Relaxed structures: amorphous Fe57Ni27Ta16

A learned potential made each cell by melting and quenching, and DFT then relaxed it at 0 K.

A cell of the glass, with its volume free (Fe57Ni27Ta16), relaxed in r2SCAN:
100
Lattice="10.7784 0 0 0 10.7784 0 0 0 10.7784" pbc="T T T"
Ta 0.859 5.027 0.047
Fe 10.633 9.081 0.04
Fe 7.74 5.017 0.133
Fe 3.5 5.156 0.32
Fe 5.747 9.967 0.562
Ta 8.27 2.354 0.746
Fe 5.794 3.543 0.696
Fe 1.886 7.511 0.797
Fe 1.662 10.719 0.8
Ni 10.717 2.777 0.976
Ni 5.842 5.933 0.99
Ni 9.849 0.24 1.498
Ta 4.192 1.385 1.457
Fe 3.545 9.392 1.633
Ni 8.79 8.75 1.666
Ni 2.215 3.431 1.89
Fe 7.364 0.086 2.044
Fe 6.219 8.293 1.994
Ni 8.143 6.489 2.117
Fe 3.983 6.949 2.068
Fe 10.613 7.068 2.055
Fe 1.961 5.686 2.403
Fe 7.336 4.196 2.5
Fe 4.361 4.361 2.53
Fe 0.577 9.38 2.604
Ta 9.986 4.422 2.798
Ta 1.057 1.535 2.861
Ni 6.202 2.195 3.005
Ni 5.147 10.692 3.149
Fe 9.01 1.73 3.228
Fe 5.921 6.272 3.268
Ni 2.303 7.989 3.395
Fe 3.675 2.267 3.735
Fe 9.209 9.999 3.674
Ni 2.619 10.465 3.671
Fe 4.711 8.496 3.906
Ni 9.481 7.531 4.119
Ni 7.263 8.406 4.133
Fe 1.657 4.093 4.272
Ni 0.751 6.374 4.271
Ni 7.884 5.727 4.403
Fe 3.62 6.031 4.415
Ta 7.086 0.388 4.773
Fe 8.163 3.293 4.796
Ta 5.681 4.2 4.79
Ni 0.229 0.227 4.868
Fe 10.521 2.711 4.905
Fe 0.705 8.695 5.178
Fe 2.134 1.755 5.38
Fe 5.149 1.92 5.537
Fe 4.175 10.654 5.486
Fe 5.779 6.789 5.569
Fe 3.286 8.328 5.708
Ta 9.923 5.194 5.751
Ni 3.345 3.772 5.895
Ni 8.96 9.265 5.863
Fe 9.146 1.043 6.018
Fe 8.042 7.148 6.304
Ta 6.044 9.075 6.407
Ni 1.941 10.42 6.371
Ta 1.936 6.151 6.467
Fe 7.253 2.275 6.74
Ni 1.045 3.671 6.659
Fe 7.157 4.871 6.838
Ni 10.323 7.411 6.88
Fe 4.455 5.611 7.011
Fe 0.424 1.445 7.159
Ni 9.386 3.385 7.323
Fe 5.206 3.407 7.473
Fe 3.244 1.733 7.618
Fe 1.786 8.432 7.61
Fe 7.855 10.507 7.561
Ni 3.82 9.977 7.793
Fe 4.176 7.724 7.904
Ta 10.333 9.932 7.921
Ta 5.743 0.859 8.129
Fe 6.458 6.938 8.193
Fe 0.229 5.25 8.321
Ta 2.805 4.208 8.507
Fe 8.64 5.811 8.514
Ni 8.593 8.254 8.615
Fe 8.748 1.547 8.719
Fe 1.752 0.225 8.765
Fe 0.516 2.9 8.974
Ni 6.143 9.238 8.972
Fe 7.097 3.4 9.07
Fe 2.555 6.551 9.239
Fe 0.274 7.458 9.153
Fe 5.357 5.201 9.35
Fe 4.565 2.691 9.684
Ni 9.417 3.877 9.804
Fe 2.316 9.048 9.897
Ni 3.984 0.155 10.001
Fe 10.575 0.869 10.096
Ta 8.211 10.238 10.27
Ta 4.571 7.782 10.444
Ni 6.313 1.297 10.541
Ta 2.235 2.22 10.506
Fe 7.281 7.588 10.605
Fe 9.555 6.621 10.724

A cell of the glass, with its volume free (Fe57Ni27Ta16), relaxed in r2SCAN:
100
Lattice="10.7961 0 0 0 10.7961 0 0 0 10.7961" pbc="T T T"
Ni 4.698 1.25 0.045
Ni 1.35 8.451 0.097
Fe 6.96 3.987 0.425
Fe 9.226 7.46 0.571
Ni 2.84 10.523 0.599
Fe 0.478 0.922 0.749
Ni 2.794 6.649 0.714
Fe 5.803 8.206 0.74
Fe 2.519 2.242 0.841
Fe 10.182 9.568 0.937
Fe 4.611 3.476 0.996
Ni 7.216 6.376 1.005
Ni 9.514 4.961 1.069
Ni 8.59 0.521 1.283
Fe 6.21 10.663 1.265
Fe 4.77 5.782 1.658
Fe 1.813 4.714 1.853
Fe 6.2 2.232 2.146
Fe 0.127 2.945 2.107
Ta 3.578 8.515 2.101
Fe 8.546 2.752 2.222
Ni 7.767 9.005 2.154
Ta 0.666 7.062 2.314
Ni 4.183 0.917 2.351
Fe 1.247 9.695 2.476
Ni 7.389 4.783 2.681
Fe 1.798 1.15 2.902
Ni 8.678 6.856 2.875
Fe 3.231 3.191 3.071
Fe 5.996 7.086 3.2
Fe 10.071 4.924 3.33
Ni 5.573 9.751 3.342
Fe 10.298 0.873 3.403
Fe 3.408 6.185 3.596
Ta 7.707 0.476 3.676
Fe 5.301 4.421 3.689
Ta 9.913 9.068 3.701
Fe 3.167 10.243 3.982
Ni 7.017 2.993 4.295
Fe 0.964 3.245 4.281
Fe 9.262 2.956 4.388
Fe 1.885 8.067 4.428
Fe 7.441 8.472 4.47
Fe 1.349 5.575 4.573
Ta 5.041 1.466 4.713
Ni 10.038 6.821 4.876
Ta 7.677 5.642 5.064
Fe 2.424 1.606 5.178
Ni 3.441 4.037 5.247
Ta 4.403 8.376 5.212
Fe 1.034 10.394 5.24
Fe 5.087 5.904 5.595
Ni 9.131 10.464 5.62
Ni 6.371 10.183 5.749
Fe 10.304 4.662 5.852
Ni 7.57 1.471 6.056
Ta 10.485 1.801 6.176
Fe 5.81 3.552 6.313
Fe 2.682 6.463 6.302
Fe 0.342 8.379 6.272
Fe 3.794 10.724 6.299
Fe 8.846 8.303 6.504
Fe 8.206 3.66 6.571
Fe 6.636 7.709 6.643
Fe 1.596 3.49 6.682
Fe 3.826 2.233 7.098
Ni 1.831 0.85 7.423
Fe 8.801 6.175 7.473
Ni 0.484 6.393 7.53
Ni 6.49 5.501 7.648
Ta 2.333 8.962 7.595
Fe 10.536 10.373 7.611
Fe 5.841 1.117 7.699
Fe 5.14 9.39 7.715
Ta 3.908 4.665 7.768
Fe 4.534 7.155 7.792
Ta 7.762 10.121 8.021
Fe 8.76 1.719 8.128
Ta 10.009 4.087 8.322
Ni 1.585 4.551 8.687
Fe 3.682 0.25 8.89
Fe 0.358 1.869 8.93
Fe 7.337 3.62 8.857
Ta 10.012 8.298 8.996
Fe 2.571 6.714 9.065
Fe 6.859 7.768 9.085
Fe 2.667 2.466 9.244
Fe 5.115 2.921 9.317
Fe 1.241 10.412 9.598
Fe 8.309 5.747 9.75
Ni 9.581 0.145 9.78
Fe 5.732 10.069 9.84
Fe 3.884 8.563 9.943
Ni 7.123 1.258 10.029
Ta 5.374 5.799 9.971
Ta 0.433 6.041 10.345
Ni 3.119 4.582 10.418
Ni 7.961 9.428 10.55
Ta 9.179 2.611 10.644
Ni 0.697 3.571 10.675

A cell of the glass, with its volume free (Fe57Ni27Ta16), relaxed in r2SCAN:
100
Lattice="10.7893 0 0 0 10.7893 0 0 0 10.7893" pbc="T T T"
Fe 8.139 2.874 0.285
Ni 10.14 8.008 0.333
Fe 1.532 9.164 0.279
Ni 3.614 4.263 0.393
Fe 7.693 7.111 0.746
Fe 10.114 10.286 0.71
Ni 1.744 2.675 0.896
Fe 3.956 8.282 0.899
Fe 7.827 0.438 1.14
Fe 5.753 2.063 1.068
Ta 1.623 6.772 1.171
Fe 3.641 10.62 1.179
Fe 10.13 1.822 1.295
Ta 5.149 6.119 1.539
Fe 6.353 8.995 1.483
Fe 1.32 0.234 1.98
Ta 0.075 4.302 1.956
Ta 7.728 4.731 1.988
Ni 3.607 2.111 2.142
Fe 9.672 6.668 2.201
Fe 8.583 8.925 2.181
Ni 5.592 0.296 2.608
Ni 0.188 8.757 2.557
Fe 7.471 2.101 2.735
Fe 2.669 4.482 2.671
Fe 5.271 3.82 2.819
Fe 2.459 8.934 2.765
Ni 3.251 6.74 3.215
Ta 9.633 0.272 3.273
Fe 1.127 2.106 3.347
Fe 7.288 7.103 3.342
Ta 5.042 8.558 3.353
Fe 9.436 3.001 3.59
Fe 0.818 6.204 3.601
Ta 3.297 0.351 3.868
Fe 7.281 10.081 4.01
Ni 9.277 5.351 4.121
Fe 5.376 5.846 4.276
Ni 5.643 1.875 4.419
Fe 3.295 3.033 4.442
Fe 7.096 3.897 4.474
Ta 9.49 8.088 4.535
Fe 0.775 10.281 4.686
Fe 1.578 8.003 4.846
Fe 8.031 1.602 5.011
Ta 0.657 4.001 5.027
Ni 10.331 1.581 5.403
Fe 2.779 5.61 5.41
Fe 3.965 7.859 5.365
Fe 5.074 10.077 5.403
Fe 6.661 8.248 5.739
Fe 1.809 1.494 5.762
Fe 4.913 4.052 5.931
Ta 7.739 5.863 6.023
Fe 9.08 10.163 6
Ni 9.071 3.667 6.123
Fe 0.001 6.33 6.074
Fe 4.273 1.487 6.249
Ni 6.72 0.331 6.389
Ta 2.76 9.857 6.497
Ni 6.701 2.701 6.723
Ni 5.048 6.324 6.695
Fe 0.272 8.711 6.739
Fe 2.687 3.364 6.823
Ni 8.919 7.83 7.097
Ni 2.351 7.289 7.202
Fe 0.319 0.203 7.365
Fe 8.717 1.333 7.355
Ni 1.133 5.001 7.622
Ta 0.164 2.694 7.74
Fe 4.686 8.43 7.745
Fe 6.239 4.603 8.036
Ni 9.411 5.412 8.003
Ni 4.989 0.161 8.097
Fe 2.634 1.1 8.075
Ni 4.598 2.779 8.239
Fe 6.772 7.021 8.152
Ta 7.393 9.667 8.204
Ta 3.494 5.243 8.419
Fe 8.398 3.388 8.669
Ni 1.651 9.301 8.671
Fe 9.988 9.564 8.948
Ta 0.427 7.062 8.981
Fe 6.674 1.613 9.127
Ni 2.258 3.149 9.289
Ni 8.682 7.376 9.383
Ni 2.988 7.457 9.646
Fe 3.616 9.962 9.641
Fe 9.196 1.019 9.654
Ni 5.162 6.132 9.893
Fe 7.548 5.28 9.955
Fe 5.737 8.363 9.98
Ta 1.097 0.795 10.064
Fe 10.591 3.276 10.187
Fe 3.936 1.71 10.266
Fe 5.776 3.741 10.26
Ni 1.415 5.097 10.25
Ni 8.1 9.36 10.548
Fe 5.807 10.672 10.618
Fe 9.739 5.514 10.753

A cell of the glass, with its volume free (Fe57Ni27Ta16), relaxed in r2SCAN:
100
Lattice="10.773 0 0 0 10.773 0 0 0 10.773" pbc="T T T"
Ta 1.362 0.598 0.034
Fe 7.844 5.715 0.13
Ni 2.58 3.116 0.297
Fe 3.984 1.298 0.443
Fe 5.581 10.096 0.463
Ni 5.634 6.133 0.69
Ni 9.712 9.001 0.655
Fe 7.979 0.288 0.786
Fe 10.186 2.38 0.97
Ni 7.815 3.204 1.11
Fe 5.325 3.685 1.068
Fe 9.766 4.926 1.29
Ni 2.942 5.448 1.363
Ta 4.124 7.97 1.446
Fe 0.708 6.778 1.472
Ni 1.648 9.102 1.541
Fe 8.914 7.103 1.813
Fe 10.325 0.051 1.966
Fe 5.884 1.295 2.127
Ni 1.809 1.422 2.248
Ta 1.057 3.851 2.323
Fe 3.588 10.655 2.295
Fe 7.455 5.204 2.589
Fe 6.616 7.415 2.626
Fe 3.773 2.845 2.674
Fe 8.111 9.41 2.663
Fe 8.442 1.428 2.752
Fe 5.752 9.735 2.832
Fe 4.74 5.334 2.903
Fe 10.467 8.508 2.93
Ni 9.229 3.633 3.161
Fe 6.527 3.16 3.503
Ta 2.09 7.238 3.525
Ni 10.694 1.759 3.608
Ni 10.389 5.913 3.655
Ni 2.483 4.749 3.974
Ni 4.749 7.561 3.972
Ta 1.332 10.262 4.053
Fe 8.486 7.299 4.272
Fe 3.677 9.474 4.342
Fe 7.136 0.547 4.41
Ta 4.654 1.052 4.621
Fe 9.412 10.221 4.554
Fe 2.281 2.284 4.707
Fe 6.177 5.731 4.768
Ni 4.496 3.74 4.862
Fe 8.23 4.622 5.099
Fe 0.07 7.933 5.12
Fe 8.731 2.154 5.159
Ta 0.153 3.866 5.221
Ta 6.657 8.947 5.216
Fe 3.767 6.119 5.427
Fe 0.138 1.145 5.824
Ni 1.328 6.075 5.764
Fe 6.505 2.806 5.856
Ni 2.363 8.324 5.96
Ni 9.7 6.064 6.218
Ni 2.443 0.343 6.336
Fe 2.702 4.216 6.366
Fe 8.967 8.423 6.495
Fe 7.294 6.62 6.59
Fe 4.437 9.745 6.573
Ni 6.232 0.423 6.671
Fe 0.275 9.679 6.671
Ni 4.158 2.188 6.943
Fe 4.952 7.494 6.994
Ta 8.668 0.262 7.105
Ni 1.426 2.54 7.18
Fe 9.748 2.761 7.367
Ta 5.131 4.65 7.365
Fe 7.915 4.355 7.595
Fe 2.853 6.436 7.714
Fe 0.417 7.559 7.76
Fe 6.886 8.741 7.936
Ta 0.397 5.022 8.042
Fe 6.552 2.25 8.118
Ni 0.491 0.561 8.231
Ta 2.515 9.336 8.237
Fe 8.708 6.673 8.455
Fe 2.67 1.424 8.846
Fe 2.581 4.025 8.789
Fe 9.269 9.014 8.84
Ta 4.886 0.205 8.852
Fe 6.33 6.38 8.945
Fe 7.31 10.631 9.274
Fe 4.548 2.892 9.408
Fe 4.691 8.026 9.417
Ni 0.476 2.683 9.483
Ta 8.608 2.207 9.58
Ni 6.618 4.11 9.743
Ni 9.438 4.456 9.712
Fe 4.172 5.308 9.924
Fe 0.69 8.99 9.901
Ni 9.832 0.197 10.074
Ta 2.187 6.986 10.066
Fe 10.172 6.876 10.252
Fe 6.284 1.741 10.576
Ni 0.927 4.823 10.639
Ni 3.235 9.69 10.578
Ta 7.312 8.254 10.679
